Relaxed surfaces of PtPd2 (P-3m1)

Miller indices refer to the conventional cell with roughly a = 2.8 Å, c = 6.8 Å. A slab's termination, or an adsorbate's site, needn't be the most stable one. Unless it was free, the lattice is the bulk crystal's, which may come from another functional.

A (0001) slab (4 Pd and 2 Pt atoms), relaxed in r2SCAN+rVV10 with the first 2 atoms held:
6
Lattice="2.7502 0 0 -1.3751 2.3818 0 0 0 25.5744" pbc="T T F"
Pt 0 0 11.65
Pd 0 1.588 13.924
Pd 0 1.588 7.125
Pd 1.375 0.794 9.386
Pd 1.375 0.794 16.151
Pt 0 0 18.441

A (0001) slab (4 Pd and 2 Pt atoms), relaxed in r2SCAN+rVV10:
6
Lattice="2.7502 0 0 -1.3751 2.3818 0 0 0 25.6128" pbc="T T F"
Pd 1.375 0.794 7.136
Pt 0 0 9.423
Pd 0 1.588 11.688
Pd 1.375 0.794 13.924
Pt 0 0 16.19
Pd 0 1.588 18.477

A (01-11) slab (14 Pd and 7 Pt atoms), relaxed in r2SCAN+rVV10:
21
Lattice="2.7502 0 0 -1.3751 7.1903 0 0 0 27.7722" pbc="T T F"
Pd 1.375 2.406 7.081
Pd 0 4.827 7.093
Pt 0 0.032 7.207
Pd 0 3.203 9.347
Pt 1.375 0.808 9.437
Pd 1.375 5.567 9.403
Pt 0 1.583 11.647
Pd 1.375 3.981 11.617
Pd 0 6.358 11.658
Pt 1.375 2.367 13.886
Pd 0 4.773 13.869
Pd 1.375 7.151 13.903
Pt 0 3.151 16.125
Pd 1.375 5.566 16.114
Pd 1.375 0.753 16.155
Pt 1.375 3.926 18.336
Pd 0 1.531 18.426
Pd 0 6.357 18.369
Pt 0 4.702 20.565
Pd 1.375 2.327 20.691
Pd 1.375 7.097 20.679

A (10-10) slab (14 Pd and 7 Pt atoms), relaxed in r2SCAN+rVV10:
21
Lattice="2.7502 0 0 0 6.7843 0 0 0 30.1584" pbc="T T F"
Pd 0 4.712 7.216
Pt 1.375 0.099 8.02
Pd 0 2.336 8.558
Pd 1.375 4.511 9.552
Pt 0 0.016 10.366
Pd 1.375 2.277 11.058
Pd 0 4.495 11.92
Pt 1.375 6.782 12.706
Pd 0 2.272 13.473
Pd 1.375 4.508 14.301
Pt 0 0 15.079
Pd 1.375 2.276 15.857
Pd 0 4.512 16.685
Pt 1.375 0.002 17.452
Pd 0 2.289 18.239
Pd 1.375 4.507 19.101
Pt 0 6.769 19.792
Pd 1.375 2.274 20.607
Pd 0 4.448 21.6
Pt 1.375 6.685 22.139
Pd 0 2.073 22.942

A (01-12) slab (16 Pd and 8 Pt atoms), relaxed in r2SCAN+rVV10:
24
Lattice="2.7502 0 0 0 8.2896 0 0 0 29.239" pbc="T T F"
Pd 1.375 2.18 7.238
Pt 0 8.255 7.892
Pd 1.375 5.995 8.341
Pd 0 3.755 8.969
Pt 1.375 1.413 9.821
Pd 0 7.308 10.424
Pd 1.375 5.027 10.989
Pt 0 2.767 11.706
Pd 1.375 0.435 12.357
Pd 0 6.404 12.967
Pt 1.375 4.099 13.652
Pd 0 1.791 14.327
Pd 1.375 7.79 14.912
Pt 0 5.482 15.587
Pd 1.375 3.177 16.272
Pd 0 0.856 16.882
Pt 1.375 6.813 17.533
Pd 0 4.553 18.25
Pd 1.375 2.273 18.815
Pt 0 8.167 19.418
Pd 1.375 5.825 20.27
Pd 0 3.586 20.898
Pt 1.375 1.325 21.347
Pd 0 7.4 22.001
